Relaxed surfaces of TaReTiAu (P4/nmm)

Miller indices refer to the conventional cell with roughly a = 3.2 Å, c = 12.6 Å. A slab's termination, or an adsorbate's site, needn't be the most stable one. Unless it was free, the lattice is the bulk crystal's, which may come from another functional.

A (001) slab (2 Au, 2 Re, 2 Ta and 2 Ti atoms), relaxed in RPBE:
8
Lattice="3.2499 0 0 0 3.2499 0 0 0 25.8745" pbc="T T F"
Au 2.437 2.437 7.336
Ti 0.812 0.812 8.977
Re 2.437 2.437 10.492
Ta 0.812 0.812 12.044
Ta 2.437 2.437 13.83
Re 0.812 0.812 15.382
Ti 2.437 2.437 16.898
Au 0.812 0.812 18.539

A (001) slab with CO added as an adsorbate (8 Au, 1 C, 1 O, 8 Re, 8 Ta and 8 Ti atoms), relaxed in RPBE with the first 20 atoms held:
34
Lattice="6.4998 0 0 0 6.4998 0 0 0 25.8745" pbc="T T F"
Au 2.437 2.437 6.086
Au 5.687 2.437 6.086
Au 2.437 5.687 6.086
Au 5.687 5.687 6.086
Ti 0.812 0.812 7.727
Ti 4.062 0.812 7.727
Ti 0.812 4.062 7.727
Ti 4.062 4.062 7.727
Re 2.437 2.437 9.242
Re 5.687 2.437 9.242
Re 2.437 5.687 9.242
Re 5.687 5.687 9.242
Ta 0.812 0.812 10.794
Ta 4.062 0.812 10.794
Ta 0.812 4.062 10.794
Ta 4.062 4.062 10.794
Ta 2.437 2.437 12.58
Ta 5.687 2.437 12.58
Ta 2.437 5.687 12.58
Ta 5.687 5.687 12.58
Re 0.813 0.814 14.123
Re 4.063 0.814 14.098
Re 4.063 4.063 14.123
Re 0.813 4.063 14.182
Ti 2.481 2.394 15.644
Ti 5.644 2.394 15.644
Ti 2.483 5.734 15.643
Ti 5.644 5.732 15.644
Au 0.819 4.07 17.204
Au 0.812 0.815 17.264
Au 4.063 4.062 17.264
Au 4.067 0.817 17.372
C 0.813 4.075 19.242
O 0.814 4.083 20.394

A (001) slab with CO added as an adsorbate (8 Au, 1 C, 1 O, 8 Re, 8 Ta and 8 Ti atoms), relaxed in RPBE with the first 20 atoms held:
34
Lattice="6.4998 0 0 0 6.4998 0 0 0 25.8745" pbc="T T F"
Au 2.437 2.437 6.086
Au 5.687 2.437 6.086
Au 2.437 5.687 6.086
Au 5.687 5.687 6.086
Ti 0.812 0.812 7.727
Ti 4.062 0.812 7.727
Ti 0.812 4.062 7.727
Ti 4.062 4.062 7.727
Re 2.437 2.437 9.242
Re 5.687 2.437 9.242
Re 2.437 5.687 9.242
Re 5.687 5.687 9.242
Ta 0.812 0.812 10.794
Ta 4.062 0.812 10.794
Ta 0.812 4.062 10.794
Ta 4.062 4.062 10.794
Ta 2.437 2.437 12.58
Ta 5.687 2.437 12.58
Ta 2.437 5.687 12.58
Ta 5.687 5.687 12.58
Re 0.813 0.814 14.142
Re 4.062 0.815 14.118
Re 0.813 4.061 14.142
Re 4.062 4.059 14.118
Ti 2.497 5.687 15.621
Ti 5.627 5.687 15.622
Ti 2.435 2.437 15.669
Ti 5.691 2.437 15.669
Au 0.811 0.765 17.266
Au 4.063 0.837 17.293
Au 4.063 4.038 17.293
Au 0.811 4.11 17.266
C 0.809 5.687 18.881
O 0.803 5.687 20.047

A (001) slab with CO added as an adsorbate (8 Au, 1 C, 1 O, 8 Re, 8 Ta and 8 Ti atoms), relaxed in RPBE with the first 20 atoms held:
34
Lattice="6.4998 0 0 0 6.4998 0 0 0 25.8745" pbc="T T F"
Au 2.437 2.437 6.086
Au 5.687 2.437 6.086
Au 2.437 5.687 6.086
Au 5.687 5.687 6.086
Ti 0.812 0.812 7.727
Ti 4.062 0.812 7.727
Ti 0.812 4.062 7.727
Ti 4.062 4.062 7.727
Re 2.437 2.437 9.242
Re 5.687 2.437 9.242
Re 2.437 5.687 9.242
Re 5.687 5.687 9.242
Ta 0.812 0.812 10.794
Ta 4.062 0.812 10.794
Ta 0.812 4.062 10.794
Ta 4.062 4.062 10.794
Ta 2.437 2.437 12.58
Ta 5.687 2.437 12.58
Ta 2.437 5.687 12.58
Ta 5.687 5.687 12.58
Re 0.819 0.819 14.131
Re 4.056 0.819 14.131
Re 0.819 4.056 14.131
Re 4.056 4.056 14.131
Ti 5.688 2.437 15.598
Ti 2.438 5.688 15.598
Ti 5.688 5.688 15.554
Ti 2.439 2.436 15.911
Au 0.688 0.687 17.239
Au 4.19 0.685 17.242
Au 0.689 4.186 17.237
Au 4.189 4.188 17.239
C 2.44 2.439 18.172
O 2.44 2.44 19.352
